Relaxed point defects in Bi2SiO5 (Cmc21)

Each is one defect in a periodic cell, named by the atoms that it adds and removes. Nearby atoms may have rearranged, and its site needn't be the most stable one. Unless it was free, the lattice is the bulk crystal's, which may come from another functional.

Pb in place of one Bi atom (Bi15O40PbSi8, charge -1), loosely relaxed in r2SCAN:
64
Lattice="7.6182 2.7448 5.3403 7.6182 2.7448 -5.3403 0 10.9794 0" pbc="T T T"
O 7.629 5.632 -4.213
O 7.578 11.079 -4.231
O 6.235 3.711 -3.121
O 6.233 9.166 -3.082
O 9.002 9.188 -3.093
O 8.988 3.697 -2.961
Si 7.615 4.522 -2.96
Si 7.613 9.988 -2.976
Bi 10.178 7.011 -2.69
Bi 5.098 12.502 -2.656
Bi 10.155 12.558 -2.704
Bi 5.108 7.039 -2.64
O 7.58 5.389 -1.551
O 7.609 10.844 -1.558
O 3.885 2.879 -1.486
O 11.437 8.297 -1.451
O 3.863 11.018 -1.48
O 11.432 11.053 -1.459
O 11.422 5.544 -1.44
O 3.798 5.587 -1.443
O 3.805 8.301 -1.443
O 11.43 13.797 -1.439
O 1.382 4.55 -0.426
O 6.234 7.307 -0.423
O 9.007 7.291 -0.423
O 1.42 9.89 -0.439
O 13.854 10.036 -0.407
O 9.018 12.746 -0.396
O 6.253 12.785 -0.43
O 13.883 15.523 -0.431
Si 7.615 6.492 -0.307
Si 7.626 11.95 -0.309
Pb 2.389 1.272 -0.043
Bi 10.143 3.938 -0.005
Bi 5.127 3.968 0.018
Bi 2.522 6.722 0.007
Bi 12.734 6.663 0.012
Bi 10.15 9.423 0.01
Bi 5.058 9.494 0.01
Bi 12.701 12.179 0.008
O 7.624 5.646 1.116
O 7.584 11.093 1.108
O 3.81 5.447 1.213
O 11.432 5.402 1.215
O 11.436 8.144 1.217
O 3.802 8.168 1.219
O 11.438 10.892 1.226
O 11.428 13.649 1.205
O 3.854 2.756 1.26
O 3.859 10.911 1.264
O 6.255 3.706 2.239
O 9.012 3.725 2.25
O 6.245 9.136 2.219
O 9.01 9.192 2.231
Si 7.61 9.976 2.345
Si 7.626 4.535 2.359
Bi 5.071 12.503 2.634
Bi 5.1 7.041 2.664
Bi 10.173 7.019 2.69
Bi 10.15 12.531 2.7
O 7.59 5.392 3.773
O 7.561 10.791 3.78
Si 7.62 6.475 5.039
Si 7.613 11.909 5.016

Pb in place of one Bi atom (Bi15O40PbSi8, charge +1), loosely relaxed in r2SCAN:
64
Lattice="7.6182 2.7448 5.3403 7.6182 2.7448 -5.3403 0 10.9794 0" pbc="T T T"
O 7.528 5.726 -4.246
O 7.677 11.174 -4.244
O 9.033 3.777 -3.412
O 6.262 9.21 -3.16
O 6.273 3.697 -3.11
Si 7.631 4.559 -3.085
O 9.025 9.228 -3.103
Si 7.636 10.042 -3.009
Bi 5.07 6.991 -2.664
Bi 10.102 7.051 -2.614
Bi 10.218 12.445 -2.623
Bi 5.049 12.512 -2.633
O 7.75 5.314 -1.613
O 7.609 10.873 -1.579
O 3.806 5.504 -1.449
O 11.404 5.583 -1.414
O 3.818 8.28 -1.438
O 11.408 8.33 -1.434
O 3.799 11.005 -1.406
O 11.447 11.056 -1.445
O 11.403 13.817 -1.413
O 3.612 2.683 -1.344
O 1.346 4.587 -0.467
O 6.229 7.179 -0.468
O 13.826 10.05 -0.509
O 8.974 12.81 -0.454
O 8.989 7.297 -0.428
O 1.373 10.195 -0.444
O 6.192 12.756 -0.417
O 13.841 15.549 -0.412
Si 7.641 6.413 -0.347
Si 7.599 11.973 -0.325
Bi 5.045 3.919 0.044
Bi 2.519 6.669 0.023
Bi 12.689 6.715 0.046
Bi 5.18 9.356 0.034
Bi 10.13 9.471 0.016
Bi 12.749 12.188 0.034
Pb 2.692 1.098 0.096
Bi 10.121 3.936 0.069
O 7.652 5.566 1.073
O 7.637 11.12 1.095
O 3.797 5.374 1.225
O 3.839 8.127 1.23
O 11.394 8.185 1.229
O 11.436 10.928 1.22
O 3.759 2.622 1.268
O 11.41 5.456 1.287
O 3.941 10.813 1.294
O 11.44 13.665 1.271
O 8.975 3.634 2.23
O 6.193 3.725 2.231
Si 7.613 4.486 2.346
O 6.279 9.19 2.271
O 9.036 9.233 2.268
Si 7.642 10.042 2.366
Bi 5.105 6.99 2.706
Bi 10.062 7.069 2.684
Bi 10.146 12.478 2.664
Bi 5.106 12.511 2.774
O 7.652 5.347 3.769
O 7.678 10.949 3.765
Si 7.594 6.497 4.982
Si 7.635 12.041 5.031

Pb in place of one Bi atom (Bi31O80PbSi16, atomic moments summing to 0.8 μB), relaxed in r2SCAN:
128
Lattice="0 -10.9794 5.3403 7.6182 8.2345 5.3403 -7.6182 2.7448 10.6806" pbc="T T T"
O 1.393 0.985 2.201
Si 0.002 -3.719 2.354
O 0.002 -2.866 3.772
O 3.804 2.803 3.908
O 1.385 -6.425 4.914
O -1.384 -0.951 4.911
O 1.391 -0.951 4.915
Si 0.004 -7.248 5.019
Si 0.004 -1.763 5.023
Bi 2.518 -4.284 5.363
Bi -2.52 1.208 5.357
Bi 2.52 1.203 5.363
Bi 5.094 3.949 5.357
O 0.001 -2.619 6.44
O 0.001 2.865 6.444
O -0.028 -8.07 6.453
O 3.813 -2.807 6.571
O -3.805 -0.063 6.571
O 3.808 -0.063 6.578
O 3.807 2.685 6.575
O 3.81 5.428 6.574
O -1.382 -10.018 7.578
O -1.384 -4.536 7.582
O 1.39 -4.532 7.579
O -1.386 0.952 7.588
O 1.388 0.957 7.595
O 6.233 3.702 7.582
Si -0.005 -9.19 7.68
Si 0.002 -3.721 7.691
Si 0 1.768 7.699
Bi -2.52 -6.696 8.028
Bi 2.523 -6.701 8.031
Bi -2.522 -1.206 8.03
Bi 2.521 -1.207 8.029
Bi -5.097 1.537 8.027
Bi 5.1 1.54 8.027
Bi 2.522 4.282 8.028
Bi 5.097 7.029 8.028
O 0.014 -8.364 9.115
O 0.005 -2.871 9.111
O -0.004 2.627 9.115
O -3.807 -5.427 9.241
O 3.81 -5.429 9.244
O -3.806 -2.689 9.243
O 3.808 -2.683 9.242
O -3.809 0.057 9.247
O 3.811 0.062 9.244
O -3.794 2.788 9.239
O 3.81 2.808 9.242
O 3.811 5.551 9.243
O 3.811 8.298 9.241
O 6.236 1.798 10.225
O -1.384 -6.449 10.251
O 1.39 -6.445 10.262
O 6.229 -3.696 10.257
O -1.385 -0.966 10.256
O 1.39 -0.959 10.26
O -6.23 1.793 10.251
O -1.392 4.536 10.263
O 1.384 4.536 10.262
Si 0.004 -7.26 10.366
Si 0.004 -1.774 10.366
Si -0.004 3.724 10.37
Bi -2.525 -4.286 10.701
Bi 2.523 -4.284 10.7
Bi -5.09 -1.543 10.693
Bi 5.098 -1.536 10.694
Bi -2.504 1.199 10.705
Bi 2.525 1.208 10.698
Pb -5.075 3.931 10.728
Bi 5.099 3.954 10.696
Bi 2.523 6.696 10.699
O 0.003 -2.63 11.783
O -0.005 2.864 11.786
O -3.809 -8.297 11.912
O -3.812 -5.555 11.915
O -3.808 -2.812 11.913
O 3.811 -2.806 11.912
O -3.8 -0.077 11.913
O 3.813 -0.061 11.91
O 3.813 2.683 11.909
O -3.808 5.443 11.937
O 3.809 5.427 11.913
O -3.732 2.648 11.96
O -1.385 -4.54 12.929
O 1.391 -4.536 12.929
O -6.228 -1.785 12.924
O -1.368 0.932 12.925
O 1.402 0.962 12.93
O 1.392 6.449 12.932
O -1.384 6.452 12.928
Si 0.002 -3.726 13.038
Si 0.008 1.763 13.038
Si 0.004 7.261 13.038
Bi -2.529 -6.698 13.372
Bi -5.102 -3.945 13.369
Bi -2.512 -1.218 13.373
Bi 2.527 -1.205 13.364
Bi -5.053 1.516 13.359
Bi -2.521 4.27 13.377
Bi 2.524 4.28 13.366
O 0 -2.869 14.454
O -0.002 2.618 14.457
O 0.004 8.118 14.455
O -3.821 -5.423 14.586
O -3.81 -2.681 14.585
O -3.793 0.068 14.578
O 3.813 0.06 14.582
O -3.805 2.81 14.599
O -1.383 -0.954 15.597
O 1.393 -0.958 15.593
O -1.384 4.531 15.604
O 1.391 4.531 15.598
Si 0.004 -1.768 15.706
Si 0.003 3.719 15.71
Si -0.004 9.216 15.708
Bi -2.527 -4.284 16.047
Bi -2.517 1.211 16.049
Bi 2.52 1.202 16.038
O 0.006 -2.621 17.123
O 0.005 2.868 17.13
O 0.003 8.363 17.124
O -3.811 -2.804 17.256
O 1.382 0.937 18.244
O -1.389 0.963 18.279
Si 0.006 1.764 18.38
Bi -2.524 -1.208 18.709
O 0.028 2.613 19.803

Sn in place of one Bi atom (Bi15O40Si8Sn, charge +1), loosely relaxed in r2SCAN:
64
Lattice="7.6182 2.7448 5.3403 7.6182 2.7448 -5.3403 0 10.9794 0" pbc="T T T"
O 7.474 5.755 -4.274
O 7.746 11.21 -4.249
O 9.07 3.842 -3.579
O 6.267 9.259 -3.186
O 6.328 3.667 -3.142
Si 7.663 4.562 -3.148
O 9.024 9.217 -3.113
Si 7.654 10.067 -3.022
Bi 5.056 6.968 -2.658
Bi 10.111 7.029 -2.589
Bi 10.206 12.445 -2.615
Bi 4.996 12.469 -2.587
O 7.812 5.294 -1.659
O 7.633 10.885 -1.584
O 3.806 5.468 -1.451
O 11.42 5.58 -1.397
O 3.819 8.264 -1.428
O 11.405 8.344 -1.434
O 11.433 11.064 -1.444
O 11.383 13.827 -1.405
O 3.492 2.576 -1.284
O 3.791 10.985 -1.343
O 1.325 4.602 -0.487
O 6.242 7.152 -0.513
O 13.811 10.086 -0.53
O 8.95 12.855 -0.471
Si 7.652 6.386 -0.386
O 8.995 7.282 -0.435
O 1.389 10.309 -0.423
O 6.17 12.711 -0.385
O 13.864 15.561 -0.41
Si 7.602 11.976 -0.321
Bi 2.521 6.649 0.034
Bi 5.162 9.349 0.049
Bi 10.123 9.478 0.028
Bi 12.76 12.199 0.044
Sn 2.774 1.047 0.136
Bi 5.008 3.86 0.068
Bi 10.1 3.945 0.085
Bi 12.706 6.703 0.079
O 7.643 5.531 1.027
O 7.693 11.124 1.095
O 3.797 5.344 1.229
O 3.83 8.118 1.245
O 11.386 8.193 1.237
O 11.433 10.943 1.22
O 3.747 2.54 1.263
O 11.414 5.468 1.326
O 3.922 10.799 1.289
O 11.435 13.687 1.302
O 8.944 3.622 2.225
O 6.167 3.721 2.211
Si 7.589 4.484 2.325
O 9.03 9.214 2.283
O 6.275 9.255 2.314
Si 7.662 10.068 2.384
Bi 5.103 6.986 2.718
Bi 10.038 7.057 2.693
Bi 10.143 12.49 2.703
Bi 5.104 12.498 2.783
O 7.608 5.38 3.727
O 7.756 11.008 3.765
Si 7.572 6.515 4.955
Si 7.683 12.098 5.039

Sn in place of one Bi atom (Bi31O80Si16Sn, charge -1), relaxed in r2SCAN:
128
Lattice="0 -10.9794 5.3403 7.6182 8.2345 5.3403 -7.6182 2.7448 10.6806" pbc="T T T"
Si -0.007 -3.732 2.37
O 1.39 0.975 2.424
O -0.001 -2.863 3.78
O 3.815 2.796 3.893
O 1.377 -6.427 4.927
O 1.402 -0.964 4.945
O -1.371 -0.94 4.914
Si 0.006 -7.268 5.043
Si 0.009 -1.763 5.034
Bi 2.526 -4.265 5.345
Bi 2.518 1.205 5.336
Bi 5.106 3.93 5.343
Bi -2.527 1.22 5.373
O -0.009 -2.623 6.449
O -0.026 -8.099 6.479
O 0.002 2.881 6.458
O 3.818 -2.797 6.566
O -3.796 -0.066 6.575
O 3.814 -0.058 6.564
O 3.814 2.682 6.57
O 3.825 5.427 6.567
O -1.378 -10.034 7.583
O -1.377 -4.538 7.597
O 1.4 -4.529 7.589
O -1.379 0.963 7.591
O 1.392 0.957 7.593
O 6.229 3.679 7.622
Si 0.001 -9.203 7.732
Si 0.011 -3.723 7.701
Si 0.009 1.774 7.702
Bi -2.511 -6.69 8.036
Bi 2.557 -6.716 7.983
Bi -2.508 -1.193 8.047
Bi 2.538 -1.205 8.017
Bi 5.112 1.54 8.031
Bi 2.543 4.287 8.022
Bi 5.113 7.036 8.03
Bi -5.106 1.571 8.091
O -0.071 -8.32 9.134
O 0.014 -2.867 9.117
O 0.011 2.624 9.122
O -3.799 -5.414 9.245
O 3.835 -5.445 9.23
O -3.807 -2.666 9.248
O 3.827 -2.688 9.237
O -3.796 0.073 9.249
O 3.821 0.057 9.243
O 3.817 2.806 9.247
O 3.828 5.551 9.243
O 3.82 8.301 9.242
O -3.78 2.821 9.253
O 6.281 -3.682 10.234
O -1.385 -6.405 10.293
O 1.394 -6.444 10.267
O -1.371 -0.949 10.255
O 1.402 -0.949 10.252
O -6.166 1.641 10.275
O 6.232 1.79 10.281
O -1.365 4.543 10.262
O 1.406 4.532 10.263
Si -0.004 -7.232 10.385
Si 0.014 -1.76 10.364
Si 0.017 3.725 10.371
Bi -2.514 -4.273 10.711
Bi 2.54 -4.302 10.677
Bi -5.093 -1.524 10.711
Bi 5.122 -1.544 10.699
Bi 2.537 1.203 10.696
Bi -2.548 1.263 10.702
Bi 5.113 3.942 10.702
Sn -5.085 4.003 10.677
Bi 2.548 6.7 10.707
O 0.025 -2.609 11.784
O 0.01 2.868 11.787
O -3.809 -8.283 11.916
O -3.806 -5.549 11.911
O -3.81 -2.798 11.926
O 3.827 -2.811 11.906
O 3.828 -0.059 11.913
O -3.809 -0.048 11.909
O -3.802 2.716 11.92
O 3.821 2.68 11.917
O 3.825 5.425 11.917
O -3.768 5.462 11.908
O -1.361 -4.529 12.91
O 1.409 -4.528 12.924
O -6.233 -1.784 12.93
O -1.383 0.967 12.947
O 1.392 0.952 12.925
O -1.359 6.418 12.894
O 1.41 6.45 12.922
Si 0.022 -3.715 13.029
Si 0.009 1.77 13.041
Si 0.013 7.246 13.024
Bi -5.116 1.6 13.325
Bi -2.53 4.272 13.32
Bi -2.511 -6.7 13.365
Bi -5.081 -3.963 13.393
Bi -2.525 -1.185 13.363
Bi 2.537 -1.205 13.365
Bi 2.534 4.291 13.375
O 0.018 -2.867 14.451
O 0.018 2.632 14.452
O -0.038 8.069 14.453
O -3.735 -5.377 14.555
O -3.809 -2.661 14.586
O -3.813 0.075 14.575
O 3.816 0.064 14.585
O -3.807 2.807 14.586
O -1.375 -0.955 15.6
O 1.397 -0.951 15.584
O -1.377 4.544 15.603
O 1.395 4.545 15.594
Si 0.012 -1.766 15.702
Si 0.008 3.732 15.705
Si 0.014 9.17 15.703
Bi -2.484 -4.269 16.031
Bi -2.529 1.221 16.013
Bi 2.52 1.208 16.046
O 0.021 -2.621 17.121
O 0.002 2.871 17.115
O -0.055 8.332 17.13
O -3.798 -2.787 17.243
O 1.372 0.958 18.242
O -1.391 0.959 18.262
Si -0.008 1.779 18.375
Bi -2.504 -1.196 18.693
O -0.052 2.666 19.767

Sn in place of one Bi atom (Bi31O80Si16Sn, atomic moments summing to 0.8 μB), relaxed in r2SCAN:
128
Lattice="0 -10.9794 5.3403 7.6182 8.2345 5.3403 -7.6182 2.7448 10.6806" pbc="T T T"
O 1.436 1.009 2.107
Si 0.001 -3.71 2.346
O -0.002 -2.862 3.768
O 3.806 2.811 3.887
O 1.369 -6.409 4.887
O -1.39 -0.951 4.914
O 1.383 -0.946 4.904
Si -0.007 -7.24 4.997
Si -0.002 -1.762 5.021
Bi 5.087 3.961 5.348
Bi 2.508 -4.296 5.36
Bi -2.535 1.213 5.372
Bi 2.524 1.201 5.368
O -0.051 -8.049 6.434
O 0.004 -2.62 6.437
O 0.005 2.848 6.416
O 3.807 -2.82 6.569
O -3.821 -0.062 6.569
O 3.806 -0.07 6.573
O 3.806 2.688 6.562
O 3.807 5.431 6.571
O -1.339 -10.046 7.546
Si 0.025 -9.193 7.633
O -1.392 -4.532 7.575
O 1.38 -4.539 7.58
O -1.392 0.958 7.588
O 1.384 0.95 7.581
O 6.23 3.715 7.566
Si -0.005 -3.72 7.689
Si -0.002 1.767 7.685
Bi -2.521 -6.696 8.024
Bi 2.504 -6.699 8.037
Bi -2.541 -1.198 8.021
Bi 2.521 -1.208 8.03
Bi 5.102 1.546 8.025
Bi 2.515 4.289 8.029
Bi 5.096 7.026 8.029
Bi -5.129 1.58 8.067
O 0.047 -8.385 9.082
O -0.005 -2.869 9.108
O 0.002 2.634 9.095
O -3.811 -5.427 9.234
O 3.799 -5.425 9.239
O -3.812 -2.684 9.243
O 3.809 -2.684 9.242
O -3.815 0.078 9.246
O 3.81 0.064 9.238
O 3.805 2.812 9.233
O 3.803 5.558 9.242
O 3.813 8.302 9.238
O -3.856 2.856 9.29
O -1.379 -6.471 10.222
O 1.391 -6.453 10.24
O 6.23 -3.69 10.246
O 6.226 1.816 10.21
Si 0.009 -7.28 10.338
O -1.389 -0.957 10.259
O 1.386 -0.961 10.257
O -6.227 1.846 10.276
O -1.392 4.532 10.258
O 1.384 4.537 10.253
Si -0.003 -1.772 10.364
Si -0.002 3.722 10.357
Bi -2.534 -4.29 10.696
Bi 2.525 -4.276 10.697
Bi -5.1 -1.551 10.699
Bi 5.108 -1.541 10.693
Bi -2.501 1.186 10.708
Bi 2.526 1.207 10.696
Bi 5.094 3.956 10.689
Bi 2.516 6.703 10.701
Sn -4.985 3.884 10.803
O -0.009 -2.628 11.78
O -0.001 2.855 11.767
O -3.823 -8.292 11.934
O -3.817 -5.559 11.909
O -3.811 -2.817 11.913
O 3.816 -2.806 11.909
O -3.803 -0.078 11.915
O 3.814 -0.061 11.911
O -3.776 2.646 11.937
O 3.808 2.687 11.903
O -3.828 5.369 11.883
O 3.803 5.432 11.913
O -1.392 -4.543 12.922
O 1.385 -4.535 12.922
O -6.23 -1.777 12.915
O -1.375 0.935 12.913
O 1.396 0.957 12.924
O 1.378 6.443 12.928
Si -0.006 -3.728 13.033
Si 0.004 1.762 13.025
O -1.398 6.466 12.952
Si -0.002 7.269 13.042
Bi -2.549 -6.695 13.383
Bi -5.111 -3.963 13.378
Bi -2.522 -1.228 13.374
Bi 2.526 -1.204 13.362
Bi -5.063 1.506 13.368
Bi -2.512 4.276 13.384
Bi 2.521 4.282 13.362
O -0.007 2.625 14.437
O 0.032 8.148 14.45
O -0.008 -2.872 14.45
O -3.832 -5.419 14.584
O -3.816 -2.685 14.583
O -3.804 0.063 14.578
O 3.81 0.057 14.589
O -3.807 2.809 14.588
O -1.391 -0.957 15.593
O 1.384 -0.959 15.584
O -1.39 4.538 15.582
O 1.383 4.534 15.592
Si -0.003 -1.771 15.702
Si -0.004 3.721 15.694
Si 0.01 9.243 15.71
Bi -2.545 -4.297 16.031
Bi 2.509 1.2 16.038
Bi -2.518 1.2 16.052
O -0.001 -2.62 17.121
O -0.017 2.861 17.106
O 0.009 8.379 17.121
O -3.824 -2.829 17.25
O 1.36 0.94 18.224
O -1.403 0.955 18.267
Si -0.013 1.768 18.365
Bi -2.528 -1.214 18.708
O -0.013 2.641 19.767

Sb in place of one Si atom (Bi16O40SbSi7, charge +1), loosely relaxed in r2SCAN:
64
Lattice="7.6182 2.7448 5.3403 7.6182 2.7448 -5.3403 0 10.9794 0" pbc="T T T"
O 7.613 11.11 -4.249
O 7.628 5.925 -4.13
O 6.239 9.174 -3.116
O 9.013 9.192 -3.121
O 5.942 3.737 -3.02
O 9.237 3.679 -3.02
Si 7.621 9.999 -3.004
Sb 7.605 4.51 -2.861
Bi 5.052 7.043 -2.684
Bi 10.14 7.075 -2.703
Bi 5.026 12.438 -2.718
Bi 10.249 12.413 -2.692
O 7.619 10.831 -1.576
O 3.773 2.757 -1.456
O 11.388 5.543 -1.485
O 3.813 5.56 -1.462
O 3.801 8.306 -1.461
O 11.416 8.289 -1.458
O 3.798 11.024 -1.483
O 11.474 11.03 -1.465
O 11.471 13.762 -1.456
O 7.648 5.223 -1.114
O 1.396 4.579 -0.512
O 1.385 10.004 -0.464
O 13.865 10.052 -0.539
O 6.268 12.815 -0.509
O 9.03 12.739 -0.45
O 13.851 15.527 -0.432
O 6.219 7.287 -0.333
O 8.993 7.349 -0.347
Si 7.623 11.959 -0.348
Bi 2.591 1.201 -0.07
Si 7.624 6.562 -0.083
Bi 12.622 6.696 -0.1
Bi 5.071 3.929 0.005
Bi 10.133 3.892 0
Bi 2.517 6.707 -0.036
Bi 5.145 9.417 0.001
Bi 10.118 9.456 0.007
Bi 12.743 12.19 -0.005
O 7.574 11.129 1.087
O 3.797 2.667 1.214
O 3.775 5.411 1.198
O 11.396 5.409 1.189
O 3.829 8.159 1.208
O 11.434 8.191 1.195
O 3.861 10.899 1.196
O 11.445 10.91 1.21
O 11.423 13.626 1.224
O 7.651 5.836 1.399
O 8.979 3.692 2.23
O 6.212 3.772 2.25
O 6.253 9.152 2.185
O 9.023 9.234 2.21
Si 7.613 10.009 2.324
Si 7.621 4.529 2.444
Bi 5.134 7.009 2.642
Bi 10.153 7.03 2.641
Bi 5.088 12.495 2.666
Bi 10.104 12.48 2.664
O 7.579 10.835 3.757
O 7.653 5.223 3.96
Si 7.634 6.525 4.982
Si 7.609 11.948 5.002

Sb in place of one Si atom (Bi16O40SbSi7, charge -1), loosely relaxed in r2SCAN:
64
Lattice="7.6182 2.7448 5.3403 7.6182 2.7448 -5.3403 0 10.9794 0" pbc="T T T"
O 7.473 11.056 -4.294
O 7.912 5.482 -4.214
O 6.272 9.089 -3.078
O 9.025 9.3 -3.058
Si 7.582 10.012 -2.994
O 9.672 3.848 -2.869
Sb 7.622 3.927 -2.911
O 5.673 4.425 -2.814
Bi 5.067 6.829 -2.691
Bi 10.094 6.967 -2.682
Bi 4.964 12.552 -2.693
Bi 10.342 12.554 -2.703
O 7.489 10.907 -1.605
O 11.505 10.983 -1.462
O 3.883 11.056 -1.472
O 3.681 2.831 -1.422
O 3.663 5.605 -1.43
O 11.443 5.608 -1.442
O 3.803 8.289 -1.44
O 11.362 8.286 -1.449
O 11.659 13.703 -1.398
O 7.86 5.017 -1.222
O 1.244 4.64 -0.468
O 6.175 6.98 -0.507
O 8.901 7.334 -0.509
O 9.063 12.699 -0.484
O 6.311 12.967 -0.52
Si 7.603 12.021 -0.375
O 13.931 15.673 -0.439
Si 7.646 6.35 -0.273
O 13.771 9.678 -0.316
O 1.451 9.922 -0.33
Bi 10.185 3.896 -0.094
Bi 5.051 4.063 -0.114
Bi 5.192 9.348 -0.059
Bi 10.064 9.531 -0.074
Bi 2.492 6.792 0.048
Bi 2.651 1.216 0.108
Bi 12.574 6.855 0.053
Bi 12.763 12.11 0.054
O 7.503 11.168 1.05
O 3.884 2.727 1.203
O 3.74 5.441 1.225
O 11.321 5.468 1.21
O 3.905 8.124 1.203
O 11.241 8.231 1.184
O 4.049 10.858 1.159
O 11.351 10.936 1.191
O 11.532 13.645 1.239
O 7.703 5.782 1.286
O 8.969 3.602 2.082
O 6.222 3.81 2.239
O 6.297 9.106 2.185
O 9.012 9.329 2.209
Si 7.583 10.061 2.307
Si 7.671 4.503 2.358
Bi 5.096 6.917 2.663
Bi 9.993 7.094 2.701
Bi 10.22 12.469 2.664
Bi 5.19 12.647 2.71
O 7.522 10.941 3.711
O 7.815 5.222 3.836
Si 7.611 11.986 5.021
Si 7.652 6.332 5.073

Sb in place of one Si atom (Bi16O40SbSi7, atomic moments summing to 0.7 μB), loosely relaxed in r2SCAN:
64
Lattice="7.6182 2.7448 5.3403 7.6182 2.7448 -5.3403 0 10.9794 0" pbc="T T T"
O 7.527 11.068 -4.265
O 7.787 5.646 -4.177
O 6.277 9.088 -3.095
O 9.033 9.25 -3.082
Si 7.604 9.992 -2.992
O 9.55 3.804 -2.869
O 5.684 4.059 -2.871
Sb 7.628 4.129 -2.914
Bi 5.067 6.948 -2.694
Bi 10.082 7.025 -2.68
Bi 10.331 12.474 -2.704
Bi 5 12.562 -2.711
O 7.541 10.854 -1.584
O 11.406 5.575 -1.461
O 3.839 8.291 -1.461
O 11.375 8.29 -1.452
O 11.513 11.008 -1.465
O 3.858 11.055 -1.483
O 3.696 2.799 -1.426
O 3.733 5.584 -1.444
O 11.597 13.73 -1.426
O 7.764 5.186 -1.274
O 6.37 12.964 -0.573
O 1.289 4.641 -0.488
O 6.181 7.129 -0.406
O 8.926 7.387 -0.442
O 13.79 9.821 -0.409
O 1.443 9.926 -0.381
Si 7.631 11.987 -0.367
O 9.103 12.644 -0.437
O 13.915 15.635 -0.402
Si 7.633 6.454 -0.217
Bi 2.653 1.19 0.014
Bi 10.159 3.871 -0.047
Bi 5.051 4.012 -0.046
Bi 2.505 6.752 0.013
Bi 12.566 6.788 -0.021
Bi 5.211 9.353 -0.022
Bi 10.088 9.507 -0.03
Bi 12.775 12.138 0.025
O 7.476 11.156 1.066
O 3.86 2.676 1.204
O 3.742 5.414 1.214
O 11.316 5.438 1.193
O 3.885 8.131 1.207
O 11.317 8.211 1.194
O 3.994 10.87 1.183
O 11.428 10.909 1.212
O 11.494 13.629 1.222
O 7.711 5.773 1.292
O 8.962 3.606 2.143
O 6.206 3.814 2.24
O 6.306 9.088 2.183
O 9.035 9.339 2.214
Si 7.592 10.048 2.317
Si 7.654 4.508 2.381
Bi 5.122 6.937 2.663
Bi 10.05 7.079 2.682
Bi 10.194 12.473 2.66
Bi 5.152 12.583 2.702
O 7.507 10.9 3.735
O 7.766 5.232 3.868
Si 7.637 6.409 5.037
Si 7.614 11.967 5.024

Mg in place of one Si atom (Bi16MgO40Si7, charge -2), loosely relaxed in r2SCAN:
64
Lattice="7.6182 2.7448 5.3403 7.6182 2.7448 -5.3403 0 10.9794 0" pbc="T T T"
O 7.643 5.838 -4.191
O 7.57 11.086 -4.232
O 5.972 3.578 -3.16
O 9.271 3.559 -3.139
O 6.241 9.143 -3.088
O 8.995 9.183 -3.122
Si 7.608 9.98 -2.989
Mg 7.628 4.455 -2.853
Bi 5.152 6.999 -2.684
Bi 5.072 12.579 -2.684
Bi 10.139 12.569 -2.719
Bi 10.111 6.997 -2.648
O 7.601 10.813 -1.561
O 3.767 2.829 -1.452
O 3.818 5.582 -1.457
O 11.413 5.55 -1.456
O 3.838 8.288 -1.487
O 11.379 8.333 -1.487
O 11.483 13.767 -1.46
O 3.763 11.012 -1.429
O 11.468 11.041 -1.443
O 7.674 5.175 -1.09
O 1.368 4.619 -0.571
O 13.875 10.061 -0.569
O 9.006 12.736 -0.482
O 6.25 12.792 -0.479
O 6.244 7.285 -0.394
O 8.991 7.355 -0.364
O 1.378 9.981 -0.391
O 13.851 15.521 -0.417
Si 7.612 11.95 -0.345
Si 7.634 6.486 -0.154
Bi 10.093 3.952 -0.06
Bi 5.083 3.981 -0.032
Bi 2.535 6.714 -0.017
Bi 5.115 9.433 -0.036
Bi 10.166 9.462 -0.018
Bi 12.696 12.202 -0.028
Bi 2.466 1.181 0.113
Bi 12.776 6.676 0.129
O 7.592 11.136 1.097
O 3.815 2.675 1.214
O 3.744 5.376 1.19
O 11.338 5.385 1.178
O 3.852 8.141 1.173
O 11.443 8.195 1.211
O 3.914 10.889 1.203
O 11.477 10.895 1.223
O 11.376 13.606 1.173
O 7.645 5.919 1.421
O 8.948 3.709 2.152
O 6.218 3.803 2.201
O 6.267 9.166 2.203
O 9.031 9.255 2.249
Si 7.621 10.018 2.339
Si 7.616 4.578 2.408
Bi 5.116 7.019 2.678
Bi 10.122 7.043 2.672
Bi 5.073 12.537 2.672
Bi 10.171 12.514 2.668
O 7.574 10.856 3.768
O 7.667 5.242 3.917
Si 7.635 6.502 5.031
Si 7.6 11.94 5.033

Mg in place of one Si atom (Bi16MgO40Si7), loosely relaxed in r2SCAN:
64
Lattice="7.6182 2.7448 5.3403 7.6182 2.7448 -5.3403 0 10.9794 0" pbc="T T T"
O 7.556 11.115 -4.272
O 7.623 5.669 -4.191
O 6.067 3.17 -3.237
O 6.3 9.106 -3.167
O 9.041 9.2 -3.175
O 9.308 3.525 -3.059
Si 7.639 9.982 -3.048
Mg 7.602 4.308 -2.805
Bi 5.135 7.047 -2.671
Bi 10.189 12.498 -2.679
Bi 10.044 7.014 -2.621
Bi 4.769 12.654 -2.618
O 7.658 10.751 -1.596
O 11.398 8.267 -1.462
O 3.858 8.376 -1.472
O 3.642 2.94 -1.414
O 11.391 5.527 -1.416
O 3.796 5.634 -1.435
O 11.526 10.989 -1.442
O 3.855 11.143 -1.439
O 11.486 13.714 -1.391
O 7.735 5.128 -1.083
O 6.155 12.699 -0.757
O 1.315 4.629 -0.5
O 13.837 9.997 -0.479
O 8.925 12.777 -0.495
O 13.891 15.604 -0.509
O 6.226 7.22 -0.416
O 8.967 7.381 -0.398
O 1.431 9.967 -0.447
Si 7.558 11.928 -0.446
Si 7.644 6.463 -0.168
Bi 10.062 3.957 -0.085
Bi 12.701 6.683 0.041
Bi 2.523 6.759 0.019
Bi 10.198 9.507 -0.038
Bi 12.835 12.133 -0.046
Bi 5.02 4.042 0.059
Bi 5.214 9.376 0.052
Bi 2.412 1.186 0.255
O 7.466 11.179 1.036
O 3.73 5.38 1.219
O 11.243 5.486 1.225
O 3.908 8.094 1.197
O 11.45 8.25 1.234
O 3.911 10.837 1.207
O 11.471 11.012 1.214
O 3.805 2.668 1.253
O 11.654 13.831 1.317
O 7.666 5.915 1.408
O 8.981 3.713 2.14
O 6.233 3.793 2.179
O 6.328 9.116 2.183
O 9.072 9.401 2.214
Si 7.615 10.079 2.295
Si 7.64 4.57 2.398
Bi 5.139 6.934 2.688
Bi 10.009 7.201 2.688
Bi 5.081 12.508 2.718
Bi 10.244 12.538 2.673
O 7.534 10.903 3.721
O 7.659 5.241 3.903
Si 7.613 11.982 4.992
Si 7.618 6.444 5.074
